Relaxed structures from a DFT study of SiCl2 adsorbed on hydroxylated α-Al2O3(0001), with 15.3 bridging OH per nm²

They can include metastable forms and reference structures, such as a clean host or a free molecule. Learned potentials proposed many of the starting structures, and made any amorphous part.

The free adsorbate (2 Cl and 1 Si atoms), relaxed in r2SCAN+rVV10:
3
pbc="F F F"
Si -0.803 0.307 0.175
Cl 0.37 0.581 -1.519
Cl 0.433 -0.889 1.344

A slab (49 Al, 2 Cl, 21 H, 84 O and 1 Si atoms), relaxed in r2SCAN+rVV10 with the first 35 atoms held:
157
Lattice="12.5758 0 0 -6.2879 10.891 0 0 0 28" pbc="T T F"
Al 0.001 0 5
Al 8.085 1.556 5
Al 3.594 3.112 5
Al -0.897 4.668 5
Al 7.187 6.224 5
Al 2.696 7.78 5
Al -1.796 9.335 5
O 11.002 0.59 5.137
O 1.299 1.069 5.137
O 3.871 1.453 5.137
O 6.511 2.146 5.137
O 9.383 2.625 5.137
O -0.621 3.009 5.137
O 2.019 3.702 5.137
O 4.892 4.181 5.137
O 7.464 4.565 5.137
O -2.472 5.258 5.137
O 0.401 5.737 5.137
O 2.972 6.121 5.137
O 5.612 6.814 5.137
O -4.091 7.293 5.137
O -1.519 7.677 5.137
O 1.121 8.369 5.137
O 3.994 8.848 5.137
O 6.565 9.233 5.137
O -3.37 9.925 5.137
O -0.498 10.404 5.137
O 2.074 10.789 5.137
Al 5.391 1.038 6.002
Al 0.899 2.594 6.002
Al 8.984 4.149 6.002
Al 4.492 5.705 6.002
Al 0.001 7.261 6.002
Al -4.49 8.817 6.002
Al 3.594 10.373 6.002
Al 2.699 0.519 6.28
Al 10.78 2.076 6.279
Al 6.287 3.631 6.279
Al 1.797 5.188 6.283
Al -2.693 6.744 6.279
Al 5.39 8.297 6.283
Al 0.899 9.852 6.282
O 4.278 0.064 7.28
O 6.789 0.557 7.274
O 9.604 0.934 7.288
O -0.215 1.617 7.285
O 2.295 2.11 7.282
O 5.104 2.487 7.277
O 7.863 3.179 7.272
O 10.382 3.671 7.277
O 0.612 4.04 7.281
O 3.377 4.733 7.278
O 5.889 5.228 7.275
O 8.697 5.601 7.277
O -1.114 6.288 7.277
O 1.401 6.782 7.279
O 4.208 7.159 7.278
O 6.971 7.847 7.279
O -3.091 8.336 7.275
O -0.281 8.71 7.277
O 2.482 9.402 7.281
O 4.992 9.903 7.288
O -4.77 10.271 7.282
Al 8.074 1.556 8.143
Al -6.276 10.89 8.145
Al 3.595 3.111 8.152
Al -0.899 4.672 8.152
Al 7.181 6.225 8.152
Al 2.698 7.779 8.157
Al -1.79 9.329 8.152
Al 5.383 1.032 8.614
Al 0.903 2.595 8.614
Al 8.97 4.169 8.598
Al 4.488 5.704 8.613
Al 0.004 7.258 8.616
Al -4.485 8.809 8.611
Al 3.593 10.374 8.619
O 9.165 2.529 9.431
O 6.557 9.45 9.447
O 8.364 0.125 9.463
O 11.208 0.505 9.512
O 1.103 0.969 9.502
O 3.864 1.672 9.466
O 6.687 2.028 9.466
O -0.627 3.203 9.469
O 2.21 3.589 9.458
O 4.706 4.071 9.46
O 7.457 4.787 9.46
O -2.282 5.137 9.461
O 0.216 5.619 9.458
O 2.975 6.348 9.464
O 5.797 6.699 9.463
O 8.304 7.181 9.464
O -1.515 7.893 9.462
O 1.311 8.258 9.466
O 3.814 8.749 9.47
O -3.174 9.807 9.455
O -0.676 10.294 9.465
Al 10.706 2.109 10.297
Al 2.721 0.5 10.396
Al 6.282 3.624 10.39
Al 1.807 5.191 10.4
Al -2.684 6.73 10.392
Al 5.39 8.284 10.399
Al 0.905 9.849 10.395
Al 8.054 1.57 10.723
Al 3.568 3.132 10.72
Al -0.892 4.682 10.736
Al 7.168 6.236 10.721
Al 2.677 7.799 10.735
Al -1.808 9.345 10.726
Al 6.302 10.853 10.711
O 9.64 1.129 11.535
O -2.013 3.514 11.548
O 0.649 4.227 11.528
O -4.725 10.39 11.518
O 6.948 0.443 11.616
O 2.415 1.999 11.598
O 5.102 2.648 11.566
O 7.661 3.096 11.614
H 8.386 3.741 11.628
O 3.178 4.65 11.62
O 6.033 5.108 11.598
O 8.708 5.751 11.569
O -1.325 6.194 11.626
O 1.542 6.677 11.597
O 4.22 7.329 11.572
O 6.766 7.756 11.615
O -2.937 8.213 11.604
O -0.268 8.878 11.568
O 2.279 9.326 11.625
O 5.151 9.787 11.605
O -2.208 10.873 11.619
H 4.83 0.598 11.659
H 3.934 5.26 11.659
H -0.565 6.799 11.67
H 7.517 8.371 11.65
H 3.036 9.935 11.655
H 0.694 1.974 11.767
O -0.174 1.483 11.902
H 7.316 0.171 12.46
H 9.787 1.362 12.466
H 2.713 1.768 12.483
H 5.259 2.883 12.481
H 10.605 3.333 12.493
H 0.836 4.202 12.469
H 6.383 4.846 12.453
H 8.862 6.022 12.475
H 1.843 6.382 12.459
H 4.392 7.558 12.486
H -2.572 7.948 12.452
H -0.1 9.106 12.482
H 5.487 9.548 12.476
H -4.591 10.477 12.465
Si -0.705 1.521 13.621
Cl 0.822 2.868 14.368
Cl -6.066 10.582 14.373

A slab (49 Al, 2 Cl, 21 H, 84 O and 1 Si atoms), relaxed in r2SCAN+rVV10 with the first 35 atoms held:
157
Lattice="12.5758 0 0 -6.2879 10.891 0 0 0 28" pbc="T T F"
Al 0.001 0 5
Al 8.085 1.556 5
Al 3.594 3.112 5
Al -0.897 4.668 5
Al 7.187 6.224 5
Al 2.696 7.78 5
Al -1.796 9.335 5
O 11.002 0.59 5.137
O 1.299 1.069 5.137
O 3.871 1.453 5.137
O 6.511 2.146 5.137
O 9.383 2.625 5.137
O -0.621 3.009 5.137
O 2.019 3.702 5.137
O 4.892 4.181 5.137
O 7.464 4.565 5.137
O -2.472 5.258 5.137
O 0.401 5.737 5.137
O 2.972 6.121 5.137
O 5.612 6.814 5.137
O -4.091 7.293 5.137
O -1.519 7.677 5.137
O 1.121 8.369 5.137
O 3.994 8.848 5.137
O 6.565 9.233 5.137
O -3.37 9.925 5.137
O -0.498 10.404 5.137
O 2.074 10.789 5.137
Al 5.391 1.038 6.002
Al 0.899 2.594 6.002
Al 8.984 4.149 6.002
Al 4.492 5.705 6.002
Al 0.001 7.261 6.002
Al -4.49 8.817 6.002
Al 3.594 10.373 6.002
Al 2.696 0.52 6.28
Al 10.778 2.074 6.279
Al 6.289 3.632 6.283
Al 1.799 5.188 6.279
Al -2.695 6.742 6.282
Al 5.391 8.297 6.282
Al 0.901 9.854 6.28
O 4.276 0.062 7.284
O 6.786 0.554 7.28
O 9.594 0.93 7.277
O -0.22 1.623 7.275
O 2.298 2.115 7.279
O 5.103 2.484 7.28
O 7.868 3.179 7.276
O 10.381 3.67 7.275
O 0.612 4.044 7.279
O 3.376 4.732 7.277
O 5.893 5.228 7.278
O 8.701 5.604 7.277
O -1.112 6.289 7.28
O 1.4 6.779 7.277
O 4.21 7.155 7.277
O 6.974 7.849 7.282
O -3.092 8.348 7.287
O -0.279 8.713 7.281
O 2.48 9.398 7.279
O 4.991 9.893 7.274
O -4.769 10.272 7.289
Al -0.904 4.667 8.149
Al -1.786 9.334 8.146
Al 6.277 10.889 8.146
Al 8.084 1.555 8.151
Al 3.594 3.115 8.152
Al 7.191 6.227 8.157
Al 2.701 7.773 8.152
Al 5.394 1.037 8.615
Al 0.888 2.61 8.597
Al 8.978 4.151 8.61
Al 4.5 5.704 8.614
Al 0.006 7.252 8.613
Al -4.49 8.823 8.622
Al 3.582 10.366 8.614
O 1.084 0.982 9.448
O -1.528 7.89 9.447
O 8.351 0.114 9.466
O 11.176 0.474 9.464
O 3.869 1.645 9.474
O 6.703 2.035 9.452
O 9.191 2.514 9.453
O -0.628 3.226 9.467
O 2.207 3.579 9.466
O 4.712 4.066 9.452
O 7.469 4.797 9.462
O -2.286 5.144 9.46
O 0.224 5.618 9.471
O 2.979 6.337 9.46
O 5.803 6.707 9.466
O 8.307 7.196 9.471
O 1.317 8.246 9.456
O 3.813 8.739 9.465
O 6.565 9.466 9.462
O -3.167 9.839 9.512
O -0.693 10.301 9.495
Al 2.632 0.552 10.325
Al 10.745 2.061 10.38
Al 6.309 3.642 10.399
Al 1.82 5.171 10.382
Al -2.693 6.728 10.403
Al 5.395 8.301 10.396
Al 0.919 9.833 10.4
Al 12.545 0.027 10.723
Al 8.043 1.572 10.723
Al 3.626 3.123 10.732
Al -0.917 4.676 10.713
Al 7.169 6.252 10.736
Al 2.68 7.787 10.726
Al -1.783 9.297 10.709
O 5.169 2.676 11.51
O -0.235 8.83 11.514
O -4.748 10.484 11.539
O 6.899 0.439 11.599
O 9.579 1.089 11.56
O -0.459 1.55 11.622
O 2.612 1.926 11.621
H 0.136 2.314 11.61
O 7.679 3.102 11.614
O 10.509 3.557 11.581
H 8.442 3.702 11.644
O 0.624 4.151 11.595
O 3.169 4.632 11.617
O 6.035 5.128 11.593
O 8.711 5.779 11.575
O -1.309 6.189 11.617
O 1.555 6.637 11.604
O 4.221 7.327 11.569
O 6.768 7.779 11.624
O -2.927 8.228 11.611
O 2.279 9.312 11.62
O 5.15 9.791 11.616
H 5.123 0.447 11.749
H 3.927 5.239 11.673
H -0.567 6.817 11.655
H 7.523 8.391 11.66
H 3.031 9.926 11.659
O -2.01 10.817 11.864
H 1.833 2.251 12.069
H 1.934 6.385 12.45
H 7.184 0.207 12.488
H 9.749 1.303 12.477
H 5.307 2.626 12.46
H -1.786 3.321 12.466
H 0.738 4.52 12.474
H 6.331 4.827 12.455
H 8.875 6.019 12.486
H 4.389 7.554 12.483
H -2.583 8.003 12.485
H -0.127 8.936 12.464
H 5.522 9.518 12.458
H -4.568 10.702 12.473
Si -2.592 10.842 13.595
Cl 5.104 1.421 14.346
Cl -1.456 9.09 14.345

A slab (49 Al, 2 Cl, 21 H, 84 O and 1 Si atoms), relaxed in r2SCAN+rVV10 with the first 35 atoms held:
157
Lattice="12.5758 0 0 -6.2879 10.891 0 0 0 28" pbc="T T F"
Al 0.001 0 5
Al 8.085 1.556 5
Al 3.594 3.112 5
Al -0.897 4.668 5
Al 7.187 6.224 5
Al 2.696 7.78 5
Al -1.796 9.335 5
O 11.002 0.59 5.137
O 1.299 1.069 5.137
O 3.871 1.453 5.137
O 6.511 2.146 5.137
O 9.383 2.625 5.137
O -0.621 3.009 5.137
O 2.019 3.702 5.137
O 4.892 4.181 5.137
O 7.464 4.565 5.137
O -2.472 5.258 5.137
O 0.401 5.737 5.137
O 2.972 6.121 5.137
O 5.612 6.814 5.137
O -4.091 7.293 5.137
O -1.519 7.677 5.137
O 1.121 8.369 5.137
O 3.994 8.848 5.137
O 6.565 9.233 5.137
O -3.37 9.925 5.137
O -0.498 10.404 5.137
O 2.074 10.789 5.137
Al 5.391 1.038 6.002
Al 0.899 2.594 6.002
Al 8.984 4.149 6.002
Al 4.492 5.705 6.002
Al 0.001 7.261 6.002
Al -4.49 8.817 6.002
Al 3.594 10.373 6.002
Al 2.697 0.52 6.279
Al 10.779 2.073 6.283
Al 6.289 3.629 6.282
Al 1.8 5.187 6.281
Al -2.694 6.744 6.279
Al 5.389 8.299 6.279
Al 0.899 9.855 6.283
O 4.275 0.065 7.277
O 6.79 0.558 7.278
O 9.598 0.936 7.278
O -0.215 1.623 7.279
O 2.299 2.113 7.275
O 5.109 2.487 7.277
O 7.872 3.179 7.282
O 10.382 3.68 7.288
O 0.619 4.048 7.282
O 3.379 4.731 7.28
O 5.89 5.225 7.274
O 8.705 5.602 7.288
O -1.113 6.285 7.285
O 1.396 6.777 7.282
O 4.206 7.154 7.278
O 6.965 7.846 7.272
O -3.092 8.338 7.277
O -0.287 8.707 7.281
O 2.479 9.4 7.278
O 4.991 9.895 7.276
O -4.778 10.269 7.277
Al -0.887 4.666 8.146
Al 7.176 6.223 8.144
Al 12.57 0.001 8.152
Al 8.087 1.556 8.157
Al 3.599 3.106 8.152
Al 2.696 7.779 8.152
Al -1.797 9.339 8.152
Al 5.394 1.034 8.616
Al 0.905 2.586 8.612
Al 8.983 4.15 8.619
Al 4.484 5.7 8.614
Al 0.004 7.263 8.615
Al -4.504 8.836 8.598
Al 3.589 10.371 8.613
O -0.63 3.227 9.447
O 8.267 7.196 9.431
O 8.364 0.124 9.464
O 11.186 0.476 9.463
O 1.117 0.958 9.464
O 3.874 1.669 9.462
O 6.7 2.034 9.466
O 9.203 2.525 9.47
O 2.216 3.583 9.455
O 4.713 4.071 9.465
O 7.465 4.792 9.463
O -2.267 5.172 9.513
O 0.205 5.637 9.502
O 2.966 6.339 9.467
O 5.789 6.695 9.466
O -1.526 7.87 9.47
O 1.312 8.257 9.458
O 3.808 8.738 9.46
O 6.559 9.455 9.46
O -3.181 9.804 9.461
O -0.683 10.287 9.459
Al -2.769 6.776 10.299
Al 2.705 0.507 10.392
Al 10.78 2.06 10.399
Al 6.295 3.625 10.395
Al 1.823 5.167 10.396
Al 5.383 8.292 10.39
Al 0.909 9.858 10.401
Al 12.558 0.012 10.721
Al 8.067 1.575 10.735
Al 3.582 3.122 10.726
Al -0.884 4.629 10.711
Al 7.156 6.238 10.723
Al 2.67 7.799 10.721
Al -1.791 9.349 10.735
O 0.665 4.167 11.517
O 8.741 5.796 11.534
O -2.911 8.182 11.548
O -0.25 8.894 11.528
O 6.931 0.453 11.597
O 9.609 1.106 11.573
O -0.42 1.533 11.615
O 2.452 1.989 11.604
H 0.332 2.147 11.65
O 5.121 2.654 11.568
O 7.668 3.102 11.625
O -2.034 3.564 11.607
O 3.181 4.649 11.619
O 6.05 5.111 11.616
O 1.517 6.666 11.599
O 4.205 7.316 11.566
O 6.762 7.764 11.614
H 7.488 8.409 11.628
O 2.28 9.318 11.621
O 5.135 9.776 11.598
O -4.766 10.418 11.57
O -2.223 10.861 11.626
H 4.825 0.576 11.67
H 8.425 3.711 11.655
H 3.933 5.264 11.658
H 3.036 9.927 11.659
H -0.21 6.644 11.768
O -1.075 6.151 11.901
H 7.234 0.159 12.459
H 9.781 1.337 12.486
H 2.818 1.725 12.452
H 5.289 2.883 12.482
H -1.691 3.32 12.476
H 0.799 4.253 12.464
H 6.419 4.837 12.459
H 8.89 6.023 12.466
H 1.817 6.433 12.484
H 4.363 7.548 12.481
H -2.871 8.004 12.494
H -0.067 8.873 12.47
H 5.483 9.514 12.453
H -4.613 10.69 12.475
Si -1.61 6.176 13.621
Cl -0.654 4.362 14.374
Cl -0.108 7.548 14.371
